Relaxed structures: Pm-3m YPt3(100) on C2/m Al2O3(100)

2 cells of YPt3(100) on 2 of Al2O3(100), with [01-1] along [001]; the film is strained by +0.4% and −3.0% in the plane and +1.4% along its normal. The learned potential PET-MAD placed the film on the substrate, for up to three pairs of terminations. DFT then relaxed up to 6 Å on each side of the interface, with the rest of the substrate held and the rest of the film rigid, and the same atoms of each slab alone.

The interface (32 Al, 48 O, 18 Pt and 6 Y atoms), relaxed in r2SCAN+rVV10:
104
Lattice="0 5.6097 0 -5.8057 0 0 0 0 48" pbc="T T F"
O -4.354 1.139 7.062
O -1.451 1.139 7.062
O -4.355 4.311 7.087
O -1.452 4.311 7.087
Al -2.902 5.534 7.32
Al 0 5.534 7.32
Al -4.354 2.719 7.9
Al -1.451 2.719 7.9
O -5.805 2.703 8.915
O -2.902 2.703 8.915
O -5.805 5.559 9.139
O -2.902 5.559 9.139
Al -4.354 5.522 10.106
Al -1.451 5.522 10.106
Al -5.805 2.798 10.797
Al -2.902 2.798 10.797
O -4.354 3.965 10.89
O -1.451 3.965 10.89
O -4.353 1.454 10.995
O -1.451 1.454 10.995
O -2.903 2.636 12.743
O 0 2.636 12.743
O -2.903 0.106 12.871
O 0 0.106 12.871
Al -4.354 1.284 12.913
Al -1.451 1.284 12.913
Al -2.903 4.162 13.681
Al 0 4.162 13.681
O -4.354 4.113 14.663
O -1.451 4.113 14.663
O -4.354 1.406 14.772
O -1.451 1.406 14.772
Al -2.903 1.357 15.754
Al 0 1.357 15.754
Al -4.354 4.235 16.522
Al -1.451 4.235 16.522
O -2.903 5.413 16.564
O 0 5.413 16.564
O -2.903 2.883 16.692
O 0 2.883 16.692
O -4.354 4.061 18.445
O -1.451 4.061 18.445
O -4.354 1.531 18.573
O -1.451 1.531 18.573
Al -2.903 2.709 18.615
Al 0 2.709 18.615
Al -4.354 5.587 19.383
Al -1.451 5.587 19.383
O -2.903 5.538 20.365
O 0 5.538 20.365
O -2.903 2.831 20.474
O 0 2.831 20.474
Al -4.354 2.782 21.455
Al -1.451 2.782 21.455
Al -2.903 0.05 22.223
Al 0 0.05 22.223
O -4.354 1.228 22.265
O -1.451 1.228 22.265
O -4.354 4.308 22.393
O -1.451 4.308 22.393
O -5.803 5.484 24.151
O -2.906 5.485 24.151
O -5.803 2.961 24.264
O -2.906 2.961 24.263
Al -4.354 4.135 24.327
Al -1.451 4.131 24.324
Al -5.797 1.409 25.072
Al -2.912 1.409 25.072
O -1.452 1.375 26.029
O -4.354 1.377 26.062
O -4.354 4.234 26.202
O -1.451 4.235 26.188
Al -2.898 4.21 27.185
Al -0.005 4.216 27.185
Al -4.354 1.402 27.944
Al -1.452 1.401 27.863
O -2.88 0.155 28.036
O -0.012 0.176 28.016
O -2.892 2.628 27.987
O -0.023 2.649 28.007
Pt -5.369 0.444 30.389
Pt -3.359 2.362 30.391
Pt -0.475 3.261 30.394
Pt -2.455 5.145 30.395
Y -1.465 1.397 32.414
Y -4.371 4.202 32.416
Pt -4.37 1.397 32.659
Pt -1.47 4.202 32.667
Pt -5.804 0.01 34.612
Pt -2.936 2.784 34.612
Pt -0.031 2.814 34.613
Pt -2.903 5.59 34.613
Pt -4.369 1.398 36.684
Y -1.466 1.397 36.709
Y -4.369 4.202 36.709
Pt -1.466 4.203 36.684
Pt -2.918 2.802 38.795
Pt -0.018 2.801 38.795
Pt -2.921 5.606 38.795
Pt -0.015 5.606 38.795
Pt -4.373 1.4 40.714
Pt -1.47 4.205 40.714
Y -1.471 1.4 41.049
Y -4.373 4.205 41.049

The strained slab of Pm-3m YPt3(100) alone (18 Pt and 6 Y atoms), relaxed in r2SCAN+rVV10:
24
Lattice="0 5.6097 0 -5.8057 0 0 0 0 24" pbc="T T F"
Pt -2.916 2.8 6.749
Pt -0.013 2.8 6.749
Pt -2.916 5.605 6.749
Pt -0.013 5.605 6.748
Y -1.464 1.397 8.727
Y -4.368 4.203 8.727
Pt -4.367 1.398 8.758
Pt -1.465 4.202 8.758
Pt -2.916 2.8 10.817
Pt -0.013 2.8 10.817
Pt -2.916 5.605 10.817
Pt -0.013 5.605 10.818
Pt -4.367 1.398 12.869
Y -1.464 1.397 12.895
Y -4.367 4.202 12.895
Pt -1.464 4.203 12.869
Pt -2.916 2.801 14.98
Pt -0.015 2.801 14.98
Pt -2.918 5.606 14.98
Pt -0.013 5.606 14.98
Pt -4.371 1.4 16.899
Pt -1.468 4.205 16.899
Y -1.468 1.4 17.234
Y -4.371 4.205 17.234

The interface (32 Al, 48 O, 18 Pt and 6 Y atoms), relaxed in r2SCAN+rVV10:
104
Lattice="0 5.6097 0 -5.8057 0 0 0 0 48" pbc="T T F"
O -4.354 1.139 7.017
O -1.451 1.139 7.017
O -4.355 4.311 7.042
O -1.452 4.311 7.042
Al -2.902 5.534 7.276
Al 0 5.534 7.276
Al -4.354 2.719 7.855
Al -1.451 2.719 7.855
O -5.805 2.703 8.871
O -2.902 2.703 8.871
O -5.805 5.559 9.094
O -2.902 5.559 9.094
Al -4.354 5.522 10.061
Al -1.451 5.522 10.061
Al -5.805 2.798 10.752
Al -2.902 2.798 10.752
O -4.354 3.965 10.845
O -1.451 3.965 10.845
O -4.353 1.454 10.95
O -1.451 1.454 10.95
O -2.903 2.636 12.698
O 0 2.636 12.698
O -2.903 0.106 12.826
O 0 0.106 12.826
Al -4.354 1.284 12.868
Al -1.451 1.284 12.868
Al -2.903 4.162 13.636
Al 0 4.162 13.636
O -4.354 4.113 14.618
O -1.451 4.113 14.618
O -4.354 1.406 14.727
O -1.451 1.406 14.727
Al -2.903 1.357 15.709
Al 0 1.357 15.709
Al -4.354 4.235 16.477
Al -1.451 4.235 16.477
O -2.903 5.413 16.519
O 0 5.413 16.519
O -2.903 2.883 16.647
O 0 2.883 16.647
O -4.354 4.061 18.4
O -1.451 4.061 18.4
O -4.354 1.531 18.528
O -1.451 1.531 18.528
Al -2.903 2.709 18.57
Al 0 2.709 18.57
Al -4.354 5.587 19.338
Al -1.451 5.587 19.338
O -2.903 5.538 20.32
O 0 5.538 20.32
O -2.903 2.831 20.429
O 0 2.831 20.429
Al -4.354 2.782 21.41
Al -1.451 2.782 21.41
Al -2.903 0.05 22.178
Al 0 0.05 22.178
O -4.354 1.228 22.22
O -1.451 1.228 22.22
O -4.354 4.308 22.349
O -1.451 4.308 22.349
O -2.902 5.481 24.106
O 0 5.49 24.112
O -2.902 2.958 24.229
O 0 2.967 24.225
Al -4.353 4.135 24.283
Al -1.452 4.135 24.283
Al -2.902 1.4 25.03
Al 0 1.418 25.033
O -4.352 1.375 26.006
O -1.453 1.374 26.006
O -4.353 4.237 26.157
O -1.453 4.237 26.157
Al 0 4.19 27.143
Al -2.903 4.242 27.15
O -2.903 0.217 27.918
Al -4.356 1.404 27.862
Al -1.45 1.404 27.862
O 0 2.591 27.868
O 0 0.101 28.119
O -2.903 2.708 28.102
Y -2.902 2.872 30.582
Y -5.804 5.527 30.58
Pt -2.901 0.071 30.812
Pt -5.804 2.714 30.8
Pt -4.354 4.198 32.737
Pt -1.449 4.198 32.736
Pt -4.354 1.395 32.769
Pt -1.449 1.395 32.769
Pt -5.804 2.803 34.826
Y -2.901 2.796 34.826
Y -5.804 5.603 34.827
Pt -2.902 5.596 34.827
Pt -4.353 1.395 36.894
Pt -1.451 1.395 36.894
Pt -4.354 4.199 36.894
Pt -1.45 4.2 36.894
Pt -5.805 2.799 38.949
Pt -2.902 5.604 38.949
Y -2.9 2.798 38.972
Y -5.803 5.603 38.972
Pt -4.351 1.397 40.956
Pt -1.449 1.397 40.957
Pt -4.351 4.202 40.957
Pt -1.448 4.202 40.956

The strained slab of Pm-3m YPt3(100) alone (18 Pt and 6 Y atoms), relaxed in r2SCAN+rVV10:
24
Lattice="0 5.6097 0 -5.8057 0 0 0 0 24" pbc="T T F"
Y -2.898 2.796 6.834
Y -5.801 5.601 6.834
Pt -5.801 2.796 7.095
Pt -2.898 5.601 7.095
Pt -4.35 1.393 9.025
Pt -1.447 1.393 9.025
Pt -4.35 4.198 9.025
Pt -1.447 4.198 9.025
Pt -5.801 2.795 11.101
Y -2.898 2.796 11.096
Y -5.801 5.601 11.096
Pt -2.898 5.6 11.101
Pt -4.349 1.393 13.169
Pt -1.447 1.393 13.169
Pt -4.35 4.197 13.169
Pt -1.446 4.198 13.169
Pt -5.801 2.797 15.223
Y -2.897 2.796 15.247
Y -5.8 5.601 15.247
Pt -2.899 5.602 15.223
Pt -4.348 1.395 17.231
Pt -1.445 1.395 17.232
Pt -4.348 4.2 17.232
Pt -1.445 4.2 17.231
